Relaxed structures from a DFT study of these cases:
- MoF6 adsorbed on Ru(0001), with a quarter layer of O in hcp hollows (2×2)
- the reaction MoF6 → MoF5* + F* on Ru(0001), with a quarter layer of O in hcp hollows (2×2)

They can include metastable forms and reference structures, such as a clean host or a free molecule. Learned potentials proposed many of the starting structures, and made any amorphous part.

A slab (F6MoO4Ru64), relaxed in r2SCAN+rVV10 with the first 32 atoms held:
75
Lattice="10.788 0 0 -5.394 9.3427 0 0 0 25" pbc="T T F"
Ru 0 1.557 6
Ru 2.697 1.557 6
Ru 5.394 1.557 6
Ru 8.091 1.557 6
Ru -1.348 3.893 6
Ru 1.348 3.893 6
Ru 4.045 3.893 6
Ru 6.743 3.893 6
Ru -2.697 6.228 6
Ru 0 6.228 6
Ru 2.697 6.228 6
Ru 5.394 6.228 6
Ru -4.045 8.564 6
Ru -1.348 8.564 6
Ru 1.348 8.564 6
Ru 4.045 8.564 6
Ru 1.348 0.779 8.126
Ru 4.045 0.779 8.126
Ru 6.743 0.779 8.126
Ru 9.44 0.779 8.126
Ru 0 3.114 8.126
Ru 2.697 3.114 8.126
Ru 5.394 3.114 8.126
Ru 8.091 3.114 8.126
Ru -1.348 5.45 8.126
Ru 1.348 5.45 8.126
Ru 4.045 5.45 8.126
Ru 6.743 5.45 8.126
Ru -2.697 7.786 8.126
Ru 0 7.786 8.126
Ru 2.697 7.786 8.126
Ru 5.394 7.786 8.126
Ru -0.003 1.558 10.225
Ru 5.388 1.56 10.218
Ru -2.701 6.234 10.216
Ru 2.692 6.232 10.216
Ru 2.691 1.534 10.286
Ru 8.085 1.53 10.276
Ru -1.327 3.911 10.279
Ru 1.323 3.907 10.282
Ru 4.066 3.909 10.277
Ru 6.717 3.909 10.28
Ru -0.004 6.201 10.279
Ru 5.391 6.202 10.281
Ru -4.025 8.583 10.283
Ru -1.376 8.58 10.276
Ru 1.37 8.58 10.276
Ru 4.019 8.578 10.277
Ru 2.698 3.12 12.303
Ru 8.088 3.115 12.276
Ru -0.002 7.786 12.274
Ru 5.39 7.787 12.278
Ru 1.425 0.724 12.389
Ru 3.973 0.722 12.358
Ru 6.817 0.733 12.368
Ru 9.345 0.73 12.362
Ru -0.018 3.216 12.364
Ru 5.403 3.212 12.362
Ru -1.275 5.41 12.37
Ru 1.259 5.415 12.363
Ru 4.13 5.417 12.362
Ru 6.662 5.408 12.37
Ru -2.695 7.873 12.366
Ru 2.692 7.877 12.368
O -0.036 1.568 13.466
O 5.387 1.566 13.483
O -2.703 6.229 13.5
O 2.694 6.221 13.489
F 2.794 3.171 14.442
F 2.047 0.761 15.107
F 0.66 2.869 15.865
Mo 2.385 2.294 16.145
F 4.15 1.794 16.208
F 2.786 3.856 17.034
F 1.948 1.42 17.692

A slab (F6MoO4Ru64), relaxed in r2SCAN+rVV10 with the first 32 atoms held:
75
Lattice="10.788 0 0 -5.394 9.3427 0 0 0 25" pbc="T T F"
Ru 0 1.557 6
Ru 2.697 1.557 6
Ru 5.394 1.557 6
Ru 8.091 1.557 6
Ru -1.348 3.893 6
Ru 1.348 3.893 6
Ru 4.045 3.893 6
Ru 6.743 3.893 6
Ru -2.697 6.228 6
Ru 0 6.228 6
Ru 2.697 6.228 6
Ru 5.394 6.228 6
Ru -4.045 8.564 6
Ru -1.348 8.564 6
Ru 1.348 8.564 6
Ru 4.045 8.564 6
Ru 1.348 0.779 8.126
Ru 4.045 0.779 8.126
Ru 6.743 0.779 8.126
Ru 9.44 0.779 8.126
Ru 0 3.114 8.126
Ru 2.697 3.114 8.126
Ru 5.394 3.114 8.126
Ru 8.091 3.114 8.126
Ru -1.348 5.45 8.126
Ru 1.348 5.45 8.126
Ru 4.045 5.45 8.126
Ru 6.743 5.45 8.126
Ru -2.697 7.786 8.126
Ru 0 7.786 8.126
Ru 2.697 7.786 8.126
Ru 5.394 7.786 8.126
Ru -0.005 1.562 10.221
Ru 5.389 1.56 10.217
Ru -2.7 6.231 10.216
Ru 2.691 6.231 10.221
Ru 2.693 1.531 10.279
Ru 8.087 1.53 10.278
Ru -1.327 3.91 10.278
Ru 1.324 3.907 10.283
Ru 4.066 3.909 10.279
Ru 6.716 3.909 10.28
Ru -0.004 6.202 10.278
Ru 5.391 6.201 10.281
Ru -4.024 8.581 10.281
Ru -1.375 8.58 10.28
Ru 1.37 8.582 10.277
Ru 4.019 8.58 10.277
Ru 2.698 3.114 12.301
Ru 8.088 3.116 12.276
Ru -0.002 7.788 12.276
Ru 5.39 7.788 12.277
Ru 1.421 0.723 12.365
Ru 3.967 0.723 12.363
Ru 6.817 0.736 12.37
Ru 9.353 0.733 12.368
Ru -0.014 3.211 12.368
Ru 5.404 3.211 12.363
Ru -1.277 5.409 12.366
Ru 1.258 5.415 12.367
Ru 4.13 5.416 12.365
Ru 6.662 5.407 12.37
Ru -2.7 7.877 12.37
Ru 2.693 7.883 12.368
O -0.005 1.557 13.479
O 5.384 1.564 13.487
O -2.703 6.232 13.499
O 2.694 6.232 13.48
F 2.811 3.053 14.436
F 0.651 4.252 15.213
F 1.196 1.842 16.084
F 2.98 5.049 16.104
Mo 2.045 3.469 16.189
F 3.489 2.66 16.996
F 1.258 3.897 17.783

A slab (F6MoO4Ru64), relaxed in r2SCAN+rVV10 with the first 32 atoms held:
75
Lattice="10.788 0 0 -5.394 9.3427 0 0 0 25" pbc="T T F"
Ru 0 1.557 6
Ru 2.697 1.557 6
Ru 5.394 1.557 6
Ru 8.091 1.557 6
Ru -1.348 3.893 6
Ru 1.348 3.893 6
Ru 4.045 3.893 6
Ru 6.743 3.893 6
Ru -2.697 6.228 6
Ru 0 6.228 6
Ru 2.697 6.228 6
Ru 5.394 6.228 6
Ru -4.045 8.564 6
Ru -1.348 8.564 6
Ru 1.348 8.564 6
Ru 4.045 8.564 6
Ru 1.348 0.779 8.126
Ru 4.045 0.779 8.126
Ru 6.743 0.779 8.126
Ru 9.44 0.779 8.126
Ru 0 3.114 8.126
Ru 2.697 3.114 8.126
Ru 5.394 3.114 8.126
Ru 8.091 3.114 8.126
Ru -1.348 5.45 8.126
Ru 1.348 5.45 8.126
Ru 4.045 5.45 8.126
Ru 6.743 5.45 8.126
Ru -2.697 7.786 8.126
Ru 0 7.786 8.126
Ru 2.697 7.786 8.126
Ru 5.394 7.786 8.126
Ru -0.004 1.557 10.245
Ru 5.398 1.562 10.208
Ru -2.702 6.234 10.237
Ru 2.692 6.231 10.221
Ru -1.369 8.569 10.239
Ru 2.675 1.541 10.252
Ru 8.091 1.537 10.272
Ru -1.328 3.913 10.284
Ru 1.333 3.911 10.296
Ru 4.06 3.907 10.271
Ru 6.724 3.912 10.273
Ru 0.004 6.208 10.292
Ru 5.389 6.199 10.284
Ru -4.04 8.583 10.269
Ru 1.368 8.575 10.27
Ru 4.016 8.579 10.283
Ru 3.98 0.739 12.283
Ru 2.733 3.087 12.307
Ru 8.082 3.113 12.28
Ru -2.716 7.831 12.326
Ru -0.012 7.835 12.3
Ru 5.375 7.773 12.278
Ru 1.404 0.716 12.39
Ru 6.828 0.741 12.358
Ru 9.336 0.738 12.365
Ru -0.009 3.218 12.363
Ru 5.4 3.209 12.352
Ru -1.266 5.4 12.372
Ru 1.269 5.407 12.377
Ru 4.126 5.405 12.368
Ru 6.654 5.39 12.371
Ru 2.698 7.878 12.367
O -0.063 1.59 13.466
O -2.707 6.212 13.482
O 2.703 6.232 13.483
O 5.325 1.519 13.566
F 3.199 2.579 14.318
F -0.21 8.467 14.295
F 2.08 0.174 14.362
Mo 3.978 0.757 15.031
F 5.469 1.22 16.015
F -1.74 8.592 16.019
F 2.989 1.565 16.357

A slab (F6MoO4Ru64), relaxed in r2SCAN+rVV10 with the first 32 atoms held:
75
Lattice="10.788 0 0 -5.394 9.3427 0 0 0 25" pbc="T T F"
Ru 0 1.557 6
Ru 2.697 1.557 6
Ru 5.394 1.557 6
Ru 8.091 1.557 6
Ru -1.348 3.893 6
Ru 1.348 3.893 6
Ru 4.045 3.893 6
Ru 6.743 3.893 6
Ru -2.697 6.228 6
Ru 0 6.228 6
Ru 2.697 6.228 6
Ru 5.394 6.228 6
Ru -4.045 8.564 6
Ru -1.348 8.564 6
Ru 1.348 8.564 6
Ru 4.045 8.564 6
Ru 1.348 0.779 8.126
Ru 4.045 0.779 8.126
Ru 6.743 0.779 8.126
Ru 9.44 0.779 8.126
Ru 0 3.114 8.126
Ru 2.697 3.114 8.126
Ru 5.394 3.114 8.126
Ru 8.091 3.114 8.126
Ru -1.348 5.45 8.126
Ru 1.348 5.45 8.126
Ru 4.045 5.45 8.126
Ru 6.743 5.45 8.126
Ru -2.697 7.786 8.126
Ru 0 7.786 8.126
Ru 2.697 7.786 8.126
Ru 5.394 7.786 8.126
Ru -0.012 1.563 10.208
Ru 5.388 1.556 10.245
Ru -2.701 6.235 10.237
Ru 2.693 6.231 10.22
Ru -4.03 8.569 10.239
Ru 2.712 1.541 10.252
Ru 8.084 1.537 10.271
Ru -1.336 3.913 10.272
Ru 1.327 3.906 10.271
Ru 4.055 3.91 10.296
Ru 6.717 3.912 10.284
Ru -0.001 6.199 10.284
Ru 5.385 6.208 10.293
Ru -1.357 8.581 10.269
Ru 1.373 8.581 10.283
Ru 4.021 8.576 10.27
Ru 1.406 0.741 12.281
Ru 2.653 3.088 12.305
Ru 8.094 3.112 12.28
Ru -2.682 7.832 12.326
Ru 0.015 7.772 12.279
Ru 5.399 7.834 12.299
Ru 3.984 0.715 12.391
Ru 6.839 0.739 12.366
Ru 9.349 0.741 12.359
Ru -0.012 3.209 12.353
Ru 5.397 3.217 12.364
Ru -1.266 5.39 12.371
Ru 1.262 5.404 12.369
Ru 4.119 5.408 12.376
Ru 6.655 5.398 12.373
Ru 2.691 7.878 12.368
O 5.447 1.589 13.467
O -2.694 6.212 13.482
O 2.684 6.232 13.483
O 0.065 1.517 13.569
F 2.198 2.579 14.312
F 5.632 8.462 14.295
F 3.292 0.15 14.363
Mo 1.409 0.762 15.036
F -0.087 1.225 16.014
F -3.671 8.613 16.054
F 2.395 1.585 16.355

A slab (F6MoO4Ru64), relaxed in r2SCAN+rVV10 with the first 32 atoms held:
75
Lattice="10.788 0 0 -5.394 9.3427 0 0 0 25" pbc="T T F"
Ru 0 1.557 6
Ru 2.697 1.557 6
Ru 5.394 1.557 6
Ru 8.091 1.557 6
Ru -1.348 3.893 6
Ru 1.348 3.893 6
Ru 4.045 3.893 6
Ru 6.743 3.893 6
Ru -2.697 6.228 6
Ru 0 6.228 6
Ru 2.697 6.228 6
Ru 5.394 6.228 6
Ru -4.045 8.564 6
Ru -1.348 8.564 6
Ru 1.348 8.564 6
Ru 4.045 8.564 6
Ru 1.348 0.779 8.126
Ru 4.045 0.779 8.126
Ru 6.743 0.779 8.126
Ru 9.44 0.779 8.126
Ru 0 3.114 8.126
Ru 2.697 3.114 8.126
Ru 5.394 3.114 8.126
Ru 8.091 3.114 8.126
Ru -1.348 5.45 8.126
Ru 1.348 5.45 8.126
Ru 4.045 5.45 8.126
Ru 6.743 5.45 8.126
Ru -2.697 7.786 8.126
Ru 0 7.786 8.126
Ru 2.697 7.786 8.126
Ru 5.394 7.786 8.126
Ru -0.001 1.559 10.247
Ru 5.385 1.558 10.244
Ru -2.701 6.215 10.205
Ru 2.693 6.233 10.221
Ru -4.039 8.583 10.243
Ru -1.36 8.582 10.244
Ru 2.694 1.548 10.273
Ru 8.088 1.533 10.282
Ru -1.328 3.903 10.269
Ru 1.322 3.913 10.283
Ru 4.068 3.914 10.283
Ru 6.717 3.902 10.269
Ru 0.003 6.21 10.277
Ru 5.385 6.21 10.276
Ru 1.368 8.569 10.296
Ru 4.021 8.569 10.295
Ru 2.694 3.146 12.28
Ru 8.088 3.127 12.277
Ru -2.7 7.813 12.26
Ru -0.045 7.795 12.31
Ru 5.433 7.794 12.31
Ru 6.83 0.738 12.366
Ru 9.345 0.738 12.367
Ru 1.424 0.762 12.354
Ru 3.964 0.761 12.355
Ru -0.01 3.219 12.367
Ru 5.398 3.218 12.367
Ru -1.262 5.393 12.355
Ru 1.265 5.409 12.372
Ru 4.124 5.41 12.371
Ru 6.65 5.392 12.354
Ru 2.695 7.877 12.379
O -0.032 1.581 13.468
O 5.417 1.582 13.469
O 2.693 6.223 13.488
O -2.703 6.241 13.569
F 2.688 0.389 14.238
F -4.627 8.119 14.325
F -0.767 8.132 14.323
Mo -2.695 7.693 15.012
F -1.504 6.551 15.852
F 6.901 6.585 15.89
F -2.653 8.824 16.46

A slab (F6MoO4Ru64), relaxed in r2SCAN+rVV10 with the first 32 atoms held:
75
Lattice="10.788 0 0 -5.394 9.3427 0 0 0 25" pbc="T T F"
Ru 0 1.557 6
Ru 2.697 1.557 6
Ru 5.394 1.557 6
Ru 8.091 1.557 6
Ru -1.348 3.893 6
Ru 1.348 3.893 6
Ru 4.045 3.893 6
Ru 6.743 3.893 6
Ru -2.697 6.228 6
Ru 0 6.228 6
Ru 2.697 6.228 6
Ru 5.394 6.228 6
Ru -4.045 8.564 6
Ru -1.348 8.564 6
Ru 1.348 8.564 6
Ru 4.045 8.564 6
Ru 1.348 0.779 8.126
Ru 4.045 0.779 8.126
Ru 6.743 0.779 8.126
Ru 9.44 0.779 8.126
Ru 0 3.114 8.126
Ru 2.697 3.114 8.126
Ru 5.394 3.114 8.126
Ru 8.091 3.114 8.126
Ru -1.348 5.45 8.126
Ru 1.348 5.45 8.126
Ru 4.045 5.45 8.126
Ru 6.743 5.45 8.126
Ru -2.697 7.786 8.126
Ru 0 7.786 8.126
Ru 2.697 7.786 8.126
Ru 5.394 7.786 8.126
Ru 5.393 1.557 10.218
Ru -1.349 3.911 10.244
Ru -2.694 6.234 10.217
Ru 2.694 6.232 10.219
Ru 2.7 1.535 10.258
Ru 8.084 1.544 10.269
Ru -0.006 1.559 10.252
Ru 1.329 3.91 10.252
Ru 4.062 3.902 10.271
Ru 6.723 3.897 10.285
Ru -0.013 6.197 10.28
Ru 5.387 6.214 10.283
Ru -4.033 8.561 10.255
Ru -1.381 8.572 10.281
Ru 1.368 8.578 10.274
Ru 4.032 8.572 10.279
Ru 9.396 0.771 12.335
Ru 2.614 3.076 12.315
Ru 8.128 3.104 12.276
Ru -0.011 7.781 12.28
Ru 5.392 7.814 12.303
Ru 4.016 0.725 12.363
Ru 6.81 0.732 12.355
Ru 1.414 0.81 12.363
Ru 0.033 3.156 12.374
Ru 5.391 3.2 12.372
Ru -1.251 5.39 12.37
Ru 1.279 5.447 12.359
Ru 4.116 5.392 12.364
Ru 6.665 5.395 12.361
Ru -2.695 7.907 12.364
Ru 2.676 7.877 12.353
O 5.414 1.557 13.502
O -2.698 6.237 13.457
O 2.708 6.238 13.48
O 1.317 2.333 13.697
F 5.3 7.738 14.447
F 9.601 0.854 14.487
F 3.01 8.232 15.553
F 0.975 0.268 15.81
Mo 4.68 8.917 15.904
F 9.502 0.746 17.198
F 5.079 7.63 17.152

A slab (F6MoO4Ru64), relaxed in r2SCAN+rVV10 with the first 32 atoms held:
75
Lattice="10.788 0 0 -5.394 9.3427 0 0 0 25" pbc="T T F"
Ru 0 1.557 6
Ru 2.697 1.557 6
Ru 5.394 1.557 6
Ru 8.091 1.557 6
Ru -1.348 3.893 6
Ru 1.348 3.893 6
Ru 4.045 3.893 6
Ru 6.743 3.893 6
Ru -2.697 6.228 6
Ru 0 6.228 6
Ru 2.697 6.228 6
Ru 5.394 6.228 6
Ru -4.045 8.564 6
Ru -1.348 8.564 6
Ru 1.348 8.564 6
Ru 4.045 8.564 6
Ru 1.348 0.779 8.126
Ru 4.045 0.779 8.126
Ru 6.743 0.779 8.126
Ru 9.44 0.779 8.126
Ru 0 3.114 8.126
Ru 2.697 3.114 8.126
Ru 5.394 3.114 8.126
Ru 8.091 3.114 8.126
Ru -1.348 5.45 8.126
Ru 1.348 5.45 8.126
Ru 4.045 5.45 8.126
Ru 6.743 5.45 8.126
Ru -2.697 7.786 8.126
Ru 0 7.786 8.126
Ru 2.697 7.786 8.126
Ru 5.394 7.786 8.126
Ru 0.005 1.565 10.221
Ru 5.385 1.566 10.215
Ru 2.69 6.227 10.224
Ru 5.389 6.213 10.237
Ru 2.696 1.531 10.274
Ru 8.091 1.544 10.292
Ru -1.334 3.891 10.257
Ru 1.319 3.91 10.272
Ru 4.064 3.902 10.275
Ru 6.732 3.896 10.264
Ru -2.702 6.226 10.263
Ru 0.003 6.213 10.262
Ru -4.044 8.588 10.261
Ru -1.355 8.584 10.265
Ru 1.363 8.575 10.285
Ru 4.034 8.581 10.297
Ru 2.691 3.117 12.276
Ru 8.08 3.156 12.281
Ru 1.273 5.391 12.345
Ru 4.098 5.392 12.347
Ru 6.675 5.446 12.316
Ru 5.432 7.739 12.29
Ru -2.696 7.846 12.303
Ru -0.008 7.784 12.293
Ru 6.829 0.746 12.369
Ru 9.362 0.743 12.377
Ru 1.418 0.761 12.351
Ru 3.966 0.762 12.35
Ru 0.01 3.198 12.354
Ru 5.386 3.199 12.354
Ru -1.333 5.428 12.358
Ru 2.701 7.89 12.369
O -0.005 1.567 13.495
O 5.394 1.558 13.482
O 2.674 6.239 13.467
F 5.835 6.539 13.998
O -1.394 5.645 14.34
F 0.011 7.739 14.418
F -2.628 7.835 14.441
Mo -1.348 6.854 15.616
F -1.268 8.526 16.43
F -0.003 6.147 16.634
F -2.704 6.238 16.672
